Relaxed surfaces of Sc3Hf3N5 (C2/m)

Miller indices refer to the conventional cell with roughly a = 10.1 Å, b = 4.5 Å, c = 6.4 Å, beta = 108.6°. A slab's termination, or an adsorbate's site, needn't be the most stable one. Unless it was free, the lattice is the bulk crystal's, which may come from another functional.

A (010) slab (15 Hf, 25 N and 15 Sc atoms), relaxed in r2SCAN:
55
Lattice="6.4019 0 0 3.1249 9.5929 0 0 0 24.0069" pbc="T T F"
Sc 0 0 7.489
N 1.638 1.613 7.46
N 4.766 1.604 7.475
N 4.763 4.796 7.482
N 4.761 7.989 7.475
N 7.889 7.98 7.46
Hf 3.201 0 7.644
Hf 3.254 3.131 7.586
Sc 6.354 3.11 7.551
Sc 3.173 6.483 7.551
Hf 6.273 6.462 7.586
N 3.201 0 9.747
N 3.192 3.193 9.735
N 6.356 3.193 9.741
N 3.171 6.4 9.741
N 6.335 6.4 9.735
Hf 4.755 1.642 9.766
Sc 1.594 1.679 9.763
Sc 1.562 4.796 9.755
Hf 4.763 4.796 9.767
Sc 7.933 7.914 9.763
Hf 4.772 7.951 9.766
Sc 0 0 12.003
Hf 3.201 0 12.003
N 1.614 1.583 12.003
N 4.794 1.591 12.003
Sc 6.365 3.121 12.003
Hf 3.245 3.15 12.003
N 4.763 4.796 12.003
Hf 6.282 6.443 12.003
Sc 3.162 6.472 12.003
N 4.732 8.002 12.003
N 7.913 8.01 12.003
Hf 4.755 1.642 14.241
Sc 1.594 1.679 14.244
Hf 4.763 4.796 14.24
Sc 7.933 7.914 14.244
Hf 4.772 7.951 14.241
N 3.201 0 14.259
N 3.192 3.193 14.272
N 6.356 3.193 14.266
Sc 1.562 4.796 14.252
N 3.171 6.4 14.266
N 6.335 6.4 14.272
Hf 3.201 0 16.363
Hf 3.254 3.131 16.421
Hf 6.273 6.462 16.421
Sc 0 0 16.518
N 1.638 1.613 16.547
N 4.766 1.604 16.532
Sc 6.354 3.11 16.456
N 4.763 4.796 16.525
Sc 3.173 6.483 16.456
N 4.761 7.989 16.532
N 7.889 7.98 16.547

A (101) slab (15 Hf, 25 N and 15 Sc atoms), relaxed in r2SCAN:
55
Lattice="4.5035 0 0 0 13.5198 0 0 0 24.2363" pbc="T T F"
N 0 6.817 7.541
Hf 0 9.012 7.475
N 2.252 9.04 7.48
Sc 2.252 2.136 7.602
N 0 2.212 7.567
Sc 0 4.507 7.595
Sc 2.252 6.89 7.648
N 0 11.23 7.569
N 2.252 13.482 7.564
Hf 2.252 11.222 7.72
Hf 0 13.483 7.698
Hf 2.252 0.006 9.81
N 2.252 2.247 9.827
N 0 4.507 9.805
Sc 0 6.733 9.793
N 2.252 6.773 9.841
N 2.252 11.241 9.809
N 0 13.508 9.822
Hf 0 2.253 9.855
Hf 2.252 4.504 9.869
Sc 2.252 8.995 9.893
Sc 0 11.292 9.944
Hf 0 4.531 11.993
Sc 0 0 12.118
N 0 2.283 12.069
Sc 2.252 2.331 12.139
N 2.252 4.525 12.07
N 0 6.76 12.118
Hf 2.252 6.76 12.118
Sc 2.252 11.189 12.098
Hf 0 8.989 12.244
N 2.252 8.995 12.166
N 0 11.236 12.167
Sc 0 2.228 14.292
Sc 2.252 4.525 14.343
N 0 0.012 14.415
N 2.252 2.279 14.427
N 2.252 6.747 14.395
Sc 0 6.787 14.443
N 0 9.012 14.431
Hf 2.252 9.016 14.367
Hf 0 11.267 14.381
N 2.252 11.273 14.41
Hf 2.252 13.514 14.426
Hf 0 0.037 16.539
Hf 2.252 2.298 16.517
Sc 2.252 6.629 16.589
Sc 0 9.013 16.641
Sc 2.252 11.384 16.635
N 2.252 0.038 16.672
N 0 2.289 16.667
N 0 6.703 16.695
N 0 11.308 16.669
Hf 0 4.508 16.761
N 2.252 4.48 16.757

A (20-1) slab (9 Hf, 15 N and 9 Sc atoms), relaxed in r2SCAN with the first 11 atoms held:
33
Lattice="4.5035 0 0 2.2517 6.8137 0 0 0 26.3483" pbc="T T F"
N 2.252 0.01 12.023
Hf 4.503 0.08 12.034
Hf 2.252 2.2 12.007
N 4.503 2.271 12.017
Sc 4.503 4.547 12.02
Sc 4.503 2.323 14.206
Hf 2.252 0.007 14.274
N 4.503 0.007 14.274
N 2.252 2.259 14.259
Sc 2.252 4.504 14.342
N 4.503 4.568 14.289
N 4.503 2.289 7.483
N 2.252 4.53 7.488
Sc 4.503 0.005 7.574
Hf 2.252 2.365 7.634
Hf 4.503 4.444 7.621
N 4.503 4.529 9.738
N 4.503 0.024 9.768
N 2.252 2.273 9.758
Hf 4.503 2.261 9.783
Sc 2.252 4.59 9.754
Sc 4.503 6.772 9.845
N 2.252 0.006 16.55
Sc 2.252 2.254 16.508
Hf 4.503 4.625 16.519
Hf 2.252 6.763 16.516
N 2.252 4.533 16.571
Sc 2.252 0.034 18.72
Hf 2.252 4.504 18.678
N 2.252 2.311 18.826
N 4.503 4.509 18.786
N 2.252 6.797 18.778
Sc 4.503 2.245 18.866

A (001) slab (12 Hf, 20 N and 12 Sc atoms), relaxed in r2SCAN:
44
Lattice="5.5243 0 0 -1.853 8.2248 0 0 0 27.1741" pbc="T T F"
Sc 5.365 0.074 7.66
N 3.723 0.831 8.556
Sc 4.637 2.976 8.586
Sc 0.871 6.874 8.564
N -0.071 4.943 8.674
Hf 1.942 1.629 9.527
N -0.911 7.806 9.482
N 2.84 3.667 9.58
Hf 3.714 5.712 9.566
N 0.032 2.472 10.531
Hf 0.963 4.495 10.538
N 1.827 6.556 10.526
Hf 4.641 0.4 10.586
N 2.782 1.226 11.525
Hf 3.706 3.272 11.546
N -0.902 5.334 11.546
Hf -0.024 7.413 11.472
N 1.877 4.097 12.544
Sc 1.034 2.007 12.564
Sc 2.855 6.119 12.584
N -1.822 8.205 12.559
Sc 3.711 0.779 13.574
Sc 0.027 4.95 13.6
N 1.862 1.632 14.631
Sc 2.704 3.721 14.611
N 3.707 5.749 14.615
Sc -0.97 7.835 14.591
N 4.64 0.395 15.628
Hf 0.033 2.457 15.628
N 0.957 4.503 15.649
Hf 1.909 6.54 15.702
Hf 2.776 1.234 16.636
N 3.706 3.257 16.643
Hf -0.902 5.329 16.588
N 0.058 7.398 16.648
Hf 0.024 0.017 17.608
N 0.898 2.062 17.595
Hf 1.796 4.1 17.647
N 2.797 6.148 17.692
N 3.81 0.786 18.5
Sc 4.626 2.753 18.588
N 0.016 4.898 18.618
Sc 1.014 7.08 18.61
Sc 3.897 5.655 19.515
